Relaxed structures from a DFT study of a vacancy of O next to interstitial H in InGaZnO4 (P2/m)

They can include metastable forms and reference structures, such as a clean host or a free molecule. Learned potentials proposed many of the starting structures, and made any amorphous part.

A periodic cell (Ga24HIn24O95Zn24, charge +1), relaxed in HSE06:
168
Lattice="-9.4983 3.2922 -8.6329 -2.0037 -9.8765 8.6329 -7.7547 6.5843 8.6329" pbc="T T T"
O -11.431 4.89 -5.463
O -8.635 3.291 -5.332
In -7.629 1.648 -4.334
In -10.488 -0.016 -4.22
In -10.487 3.309 -4.224
O -6.655 0 -3.327
O -12.408 3.307 -3.281
O -9.54 -1.667 -3.177
O -9.531 1.647 -3.163
Zn -12.445 -0.008 -1.286
Zn -6.698 0.002 -1.34
Ga -3.812 1.652 -1.254
Zn -12.443 3.297 -1.287
Zn -6.695 3.297 -1.334
Zn -12.437 6.581 -1.337
Ga -9.548 -1.651 -1.224
Ga -9.541 1.646 -1.21
Ga -9.547 4.946 -1.227
Ga -15.294 8.226 -1.245
O -10.457 -0.003 -1.053
O -10.466 -3.296 -1.035
O -4.71 -0.007 -1.044
O -10.455 3.296 -1.045
O -7.703 -1.641 -0.923
O -13.468 1.645 -0.933
O -7.695 1.646 -0.914
O -13.467 4.948 -0.917
O -3.675 -1.642 0.831
O -9.544 -4.946 0.927
O -9.54 -1.646 0.926
O -1.077 -0.079 0.914
O -9.538 1.642 0.927
O -3.794 1.639 0.92
O -15.303 4.945 0.937
O -9.541 4.938 0.94
O -15.292 8.229 0.925
O -12.546 -3.313 1.041
O -6.777 -3.286 1.043
O -12.541 -0.007 1.034
O -12.543 3.29 1.04
O -6.776 -0.001 1.06
O -6.789 3.296 1.058
O -12.541 6.585 1.054
Ga -7.695 -4.936 1.236
Ga -13.456 -1.658 1.239
Ga -7.696 -1.643 1.245
Ga -13.454 1.641 1.248
Ga -7.691 1.648 1.249
Ga -13.455 4.942 1.238
Zn -10.558 -6.591 1.319
Zn -10.562 -3.295 1.318
Zn -4.798 -3.274 1.311
Zn -10.562 -0.003 1.336
Zn -4.797 -0.012 1.313
Zn -10.56 3.29 1.326
Zn -16.312 6.59 1.324
Ga -1.937 -1.645 1.467
O -7.699 -4.934 3.182
O -13.45 -1.653 3.184
O -7.703 -1.643 3.191
O -13.452 1.64 3.19
O -7.707 1.656 3.202
O -13.452 4.936 3.188
O -7.704 4.938 3.205
O -13.457 8.237 3.185
O -10.604 -3.291 3.305
O -4.834 -3.259 3.301
O -1.943 -1.646 3.298
O -10.605 0.002 3.318
O -4.834 -0.027 3.303
O -16.357 3.287 3.311
O -10.601 3.287 3.316
O -4.854 3.283 3.314
O -16.39 6.587 3.306
O -10.6 6.591 3.314
In -6.755 -6.578 4.313
In -9.627 -4.935 4.301
In -3.877 -4.93 4.3
In -12.501 -3.295 4.299
In -6.753 -3.289 4.305
In -15.377 -1.652 4.312
In -9.63 -1.646 4.322
In -12.505 -0.006 4.319
In -6.754 0.001 4.304
In -15.381 1.64 4.319
In -9.632 1.646 4.328
In -3.875 1.638 4.302
In -12.509 3.286 4.306
In -6.754 3.293 4.325
In -15.379 4.935 4.303
In -9.631 4.94 4.291
In -12.509 6.59 4.298
In -3.9 -1.645 4.406
O -8.662 -6.582 5.307
O -2.897 -6.576 5.31
O -14.395 -3.307 5.306
O -8.652 -3.294 5.315
O -14.403 -0.007 5.321
O -8.652 0.006 5.324
O -14.402 3.291 5.317
O -5.81 -8.231 5.438
O -5.802 -4.929 5.432
O -2.911 -3.308 5.351
O -11.557 -1.65 5.442
O -17.313 1.642 5.446
O -5.806 1.64 5.44
O -11.559 1.65 5.446
O -8.669 3.317 5.359
O -11.552 4.94 5.437
O -11.544 -4.921 5.453
O -5.824 -1.643 5.454
Zn -2.942 -6.578 7.299
Zn -8.696 -3.293 7.303
Zn -14.445 -0.001 7.31
Zn -8.695 -0.01 7.308
Zn -14.452 3.296 7.302
Zn -8.677 3.256 7.322
Zn -8.675 6.619 7.321
Ga -5.81 -4.937 7.383
Ga -11.555 -1.647 7.388
Ga -5.815 -1.649 7.408
Ga -17.304 1.649 7.389
Ga -11.565 1.643 7.385
Ga -5.804 1.639 7.385
Ga -11.569 4.94 7.362
H -9.798 4.937 7.41
O -6.72 -6.583 7.58
O -12.467 -3.29 7.6
O -6.72 -3.296 7.594
O -18.219 -0.005 7.594
O -12.465 0.001 7.591
O -6.72 0.002 7.602
O -12.461 3.303 7.594
O -6.719 3.291 7.592
O -3.969 -8.236 7.694
O -3.97 -4.951 7.712
O -9.709 -4.937 7.714
O -15.46 -1.652 7.701
O -9.713 -1.647 7.706
O -15.463 1.65 7.705
O -9.718 1.65 7.706
O -5.8 -4.943 9.566
O -11.546 -1.64 9.566
O -5.798 -1.649 9.564
O -11.549 1.658 9.56
O -8.832 3.371 9.552
O -8.797 -3.288 9.69
O -14.544 0.001 9.669
O -8.803 0.012 9.684
Ga -3.96 -8.245 9.864
Ga -9.701 -4.936 9.881
Ga -15.45 -1.645 9.871
Ga -9.707 -1.644 9.881
Ga -9.711 1.659 9.868
Zn -6.817 -6.585 9.957
Zn -12.565 -3.287 9.951
Zn -6.818 -3.298 9.962
Zn -12.566 0.002 9.954
Zn -6.817 -0.001 9.954
O -9.711 -1.652 11.836
O -9.686 1.69 11.808
O -12.607 0.007 11.943
O -6.86 -3.297 11.952
In -8.756 -0.001 12.937
In -8.758 -3.295 12.959
In -11.635 -1.642 12.954
O -10.673 -3.313 13.991
O -7.809 -4.944 14.08

A periodic cell (Ga24HIn24O95Zn24, charge +1), relaxed in DD-r2SCAN (24.7% exact exchange):
168
Lattice="-9.4467 3.2725 -8.5453 -1.9887 -9.8174 8.5453 -7.7065 6.545 8.5453" pbc="T T T"
O -11.366 4.859 -5.41
O -8.59 3.272 -5.282
In -7.588 1.639 -4.291
In -10.43 -0.016 -4.172
In -10.429 3.29 -4.177
O -6.618 0 -3.291
O -12.34 3.29 -3.242
O -9.487 -1.659 -3.142
O -9.477 1.638 -3.127
Zn -12.373 -0.009 -1.264
Zn -6.657 0.002 -1.319
Zn -12.372 3.278 -1.264
Zn -6.656 3.277 -1.313
Zn -12.366 6.543 -1.316
Ga -9.496 -1.643 -1.207
Ga -9.488 1.636 -1.192
Ga -3.793 1.642 -1.236
Ga -9.495 4.917 -1.209
Ga -15.21 8.178 -1.229
O -10.407 -3.277 -1.021
O -10.397 -0.003 -1.041
O -4.682 -0.008 -1.033
O -10.396 3.277 -1.032
O -7.661 -1.631 -0.915
O -13.393 1.635 -0.928
O -7.651 1.636 -0.906
O -13.393 4.919 -0.909
O -3.65 -1.632 0.819
O -9.488 -4.917 0.918
O -9.484 -1.637 0.917
O -1.073 -0.08 0.903
O -9.481 1.631 0.917
O -3.771 1.628 0.911
O -15.215 4.917 0.928
O -9.485 4.909 0.931
O -15.205 8.18 0.916
O -12.474 -3.294 1.027
O -6.737 -3.267 1.027
O -12.469 -0.007 1.019
O -6.735 -0.001 1.044
O -12.472 3.271 1.023
O -6.75 3.276 1.04
O -12.47 6.547 1.038
Ga -7.65 -4.905 1.216
Ga -13.377 -1.648 1.219
Ga -7.65 -1.633 1.225
Ga -13.375 1.631 1.228
Ga -7.644 1.638 1.228
Ga -13.377 4.914 1.218
Zn -10.502 -6.55 1.297
Zn -10.504 -3.275 1.295
Zn -4.771 -3.252 1.29
Zn -10.502 -0.004 1.313
Zn -4.77 -0.015 1.291
Zn -10.501 3.271 1.3
Zn -16.223 6.552 1.301
Ga -1.925 -1.635 1.452
O -7.654 -4.904 3.145
O -13.371 -1.643 3.148
O -13.379 8.189 3.148
O -7.658 -1.633 3.154
O -13.373 1.63 3.153
O -7.661 1.647 3.164
O -13.373 4.907 3.15
O -7.657 4.909 3.165
O -10.542 -3.271 3.267
O -4.804 -3.237 3.263
O -1.932 -1.636 3.269
O -10.543 0.002 3.279
O -4.804 -0.029 3.266
O -16.262 3.268 3.272
O -10.541 3.266 3.274
O -4.825 3.264 3.275
O -16.297 6.548 3.269
O -10.54 6.554 3.272
In -9.574 4.911 4.237
In -6.715 -6.538 4.268
In -9.57 -4.905 4.256
In -3.854 -4.9 4.255
In -12.428 -3.275 4.254
In -6.713 -3.269 4.26
In -15.288 -1.642 4.266
In -9.573 -1.636 4.277
In -12.432 -0.005 4.274
In -6.714 0.001 4.258
In -15.292 1.631 4.274
In -9.575 1.637 4.281
In -3.852 1.629 4.257
In -12.435 3.267 4.26
In -6.714 3.273 4.279
In -15.29 4.906 4.257
In -12.436 6.551 4.252
In -3.876 -1.635 4.368
O -8.611 -6.542 5.256
O -2.879 -6.536 5.258
O -14.311 -3.287 5.255
O -8.601 -3.274 5.263
O -2.895 -3.29 5.302
O -14.319 -0.006 5.269
O -8.6 0.007 5.271
O -14.317 3.272 5.265
O -8.618 3.299 5.303
O -5.776 -8.182 5.384
O -11.476 -4.889 5.402
O -5.768 -4.899 5.379
O -11.49 -1.64 5.389
O -5.793 -1.632 5.402
O -17.213 1.633 5.392
O -11.491 1.641 5.392
O -5.772 1.63 5.386
O -11.482 4.911 5.382
Zn -2.922 -6.541 7.231
Zn -8.642 -3.272 7.236
Zn -14.358 0 7.242
Zn -8.642 -0.006 7.241
Zn -14.363 3.277 7.235
Ga -5.776 -4.907 7.313
Ga -11.488 -1.635 7.318
Ga -5.782 -1.638 7.338
Ga -17.205 1.638 7.318
Ga -11.497 1.635 7.314
Ga -5.772 1.631 7.315
Zn -8.629 3.246 7.251
Ga -11.499 4.911 7.29
H -9.733 4.908 7.333
Zn -8.627 6.571 7.25
O -6.678 -6.544 7.506
O -12.394 -3.269 7.527
O -6.679 -3.277 7.52
O -18.114 -0.005 7.518
O -12.391 0.003 7.517
O -6.68 0.004 7.528
O -12.386 3.285 7.518
O -6.681 3.273 7.516
O -3.944 -8.189 7.613
O -9.652 -4.907 7.634
O -3.947 -4.923 7.633
O -15.371 -1.641 7.621
O -9.656 -1.635 7.626
O -15.374 1.641 7.624
O -9.661 1.644 7.624
O -5.762 -4.913 9.469
O -11.475 -1.629 9.467
O -5.76 -1.639 9.466
O -11.478 1.65 9.463
O -8.78 3.354 9.453
O -8.744 -3.266 9.584
O -14.458 0.002 9.566
O -8.751 0.015 9.581
Ga -3.931 -8.197 9.758
Zn -6.776 -6.546 9.846
Ga -9.639 -4.905 9.771
Zn -12.492 -3.265 9.838
Ga -15.357 -1.635 9.763
Ga -9.646 -1.633 9.773
Zn -12.492 0.004 9.843
Zn -6.777 0 9.843
Ga -9.649 1.652 9.761
Zn -6.777 -3.278 9.851
O -9.651 -1.641 11.71
O -9.625 1.683 11.685
O -6.817 -3.277 11.825
O -12.531 0.008 11.817
In -8.704 -3.275 12.825
In -11.564 -1.632 12.82
In -8.701 0 12.803
O -10.607 -3.293 13.847
O -7.76 -4.914 13.938

A periodic cell (Ga24HIn24O95Zn24, charge +1), relaxed in r2SCAN:
168
Lattice="-9.5138 3.2959 -8.5977 -2.0024 -9.8877 8.5977 -7.7605 6.5918 8.5977" pbc="T T T"
O -11.447 4.893 -5.448
O -8.652 3.295 -5.322
In -7.641 1.651 -4.32
In -10.503 -0.017 -4.196
In -10.503 3.314 -4.201
O -6.666 0.001 -3.305
O -12.428 3.314 -3.255
O -9.552 -1.672 -3.159
O -9.542 1.65 -3.143
Zn -12.461 -0.01 -1.269
Zn -6.704 0.002 -1.325
Zn -12.46 3.302 -1.269
Zn -6.704 3.301 -1.319
Zn -12.454 6.589 -1.322
Ga -9.564 -1.654 -1.21
Ga -9.555 1.647 -1.197
Ga -3.82 1.652 -1.238
Ga -9.563 4.953 -1.213
Ga -15.319 8.236 -1.231
O -10.486 -3.299 -1.021
O -10.476 -0.003 -1.044
O -4.72 -0.011 -1.033
O -10.474 3.3 -1.034
O -7.712 -1.642 -0.918
O -13.485 1.647 -0.93
O -7.701 1.647 -0.909
O -13.486 4.955 -0.913
O -3.673 -1.644 0.824
O -9.558 -4.952 0.92
O -9.553 -1.648 0.92
O -1.076 -0.085 0.899
O -9.551 1.643 0.921
O -3.801 1.64 0.913
O -9.555 4.944 0.935
O -15.326 4.952 0.931
O -15.314 8.238 0.919
O -12.557 -3.318 1.027
O -6.779 -3.29 1.027
O -12.552 -0.007 1.019
O -6.777 -0.001 1.046
O -12.555 3.294 1.024
O -6.792 3.3 1.041
O -12.552 6.594 1.039
Ga -7.702 -4.941 1.219
Ga -13.471 -1.661 1.223
Ga -7.702 -1.645 1.228
Ga -13.469 1.642 1.231
Ga -7.696 1.65 1.233
Ga -13.471 4.949 1.222
Zn -10.575 -6.598 1.301
Zn -10.577 -3.299 1.299
Zn -4.803 -3.273 1.293
Zn -10.576 -0.003 1.319
Zn -4.802 -0.016 1.295
Zn -10.575 3.294 1.305
Zn -16.337 6.599 1.305
Ga -1.936 -1.647 1.463
O -7.708 -4.939 3.161
O -13.466 -1.654 3.164
O -7.712 -1.645 3.17
O -13.468 1.641 3.17
O -7.717 1.659 3.182
O -13.468 4.942 3.166
O -7.711 4.945 3.182
O -13.473 8.248 3.164
O -10.616 -3.294 3.279
O -4.838 -3.259 3.276
O -1.945 -1.647 3.291
O -10.617 0.002 3.294
O -4.837 -0.03 3.279
O -16.376 3.291 3.285
O -10.615 3.288 3.287
O -4.86 3.287 3.289
O -16.413 6.595 3.281
O -10.613 6.602 3.286
In -6.762 -6.585 4.295
In -9.638 -4.94 4.28
In -3.881 -4.935 4.279
In -12.516 -3.298 4.278
In -6.761 -3.293 4.285
In -15.395 -1.654 4.293
In -9.641 -1.647 4.304
In -12.52 -0.005 4.301
In -6.761 0.002 4.284
In -15.4 1.642 4.3
In -9.642 1.649 4.31
In -3.88 1.64 4.282
In -12.523 3.29 4.286
In -6.762 3.297 4.308
In -15.398 4.941 4.282
In -9.642 4.946 4.261
In -12.524 6.598 4.278
In -3.904 -1.647 4.394
O -8.673 -6.589 5.294
O -2.899 -6.582 5.297
O -14.411 -3.311 5.293
O -8.661 -3.297 5.302
O -2.916 -3.314 5.341
O -14.421 -0.006 5.309
O -8.661 0.007 5.311
O -14.419 3.295 5.305
O -8.681 3.324 5.344
O -5.816 -8.241 5.421
O -11.555 -4.923 5.437
O -5.807 -4.934 5.414
O -11.571 -1.652 5.425
O -5.834 -1.644 5.438
O -17.334 1.645 5.428
O -5.812 1.642 5.422
O -11.572 1.654 5.429
O -11.562 4.946 5.415
Zn -2.943 -6.59 7.279
Zn -8.703 -3.295 7.283
Zn -14.46 0 7.29
Zn -8.703 -0.004 7.289
Zn -14.464 3.301 7.282
Zn -8.698 3.287 7.302
Ga -11.572 4.946 7.337
Zn -8.695 6.602 7.301
Ga -5.817 -4.942 7.362
Ga -5.824 -1.65 7.386
Ga -11.57 -1.647 7.366
Ga -17.328 1.65 7.367
Ga -11.579 1.648 7.365
Ga -5.816 1.644 7.364
H -9.795 4.942 7.372
O -6.731 -6.591 7.556
O -12.486 -3.292 7.578
O -6.732 -3.3 7.571
O -18.248 -0.006 7.571
O -12.483 0.003 7.568
O -6.733 0.003 7.581
O -12.477 3.311 7.571
O -6.735 3.297 7.569
O -3.968 -8.251 7.663
O -3.971 -4.96 7.682
O -9.717 -4.942 7.683
O -15.476 -1.653 7.67
O -9.721 -1.646 7.674
O -15.48 1.653 7.673
O -9.724 1.66 7.674
O -5.806 -4.949 9.523
O -5.804 -1.651 9.523
O -11.558 -1.64 9.522
O -11.562 1.661 9.519
O -8.837 3.382 9.502
O -8.8 -3.29 9.638
O -14.553 0.002 9.618
O -8.807 0.014 9.634
Ga -3.958 -8.257 9.812
Ga -9.705 -4.94 9.828
Ga -15.463 -1.647 9.819
Ga -9.713 -1.645 9.829
Ga -9.717 1.664 9.816
Zn -6.823 -6.592 9.904
Zn -12.579 -3.288 9.895
Zn -6.824 -3.301 9.909
Zn -12.579 0.003 9.901
Zn -6.824 -0.001 9.9
O -9.72 -1.654 11.779
O -9.692 1.696 11.752
O -6.865 -3.3 11.891
O -12.618 0.006 11.883
In -8.765 -3.298 12.906
In -11.645 -1.644 12.901
In -8.763 0 12.881
O -10.684 -3.319 13.941
O -7.813 -4.949 14.027
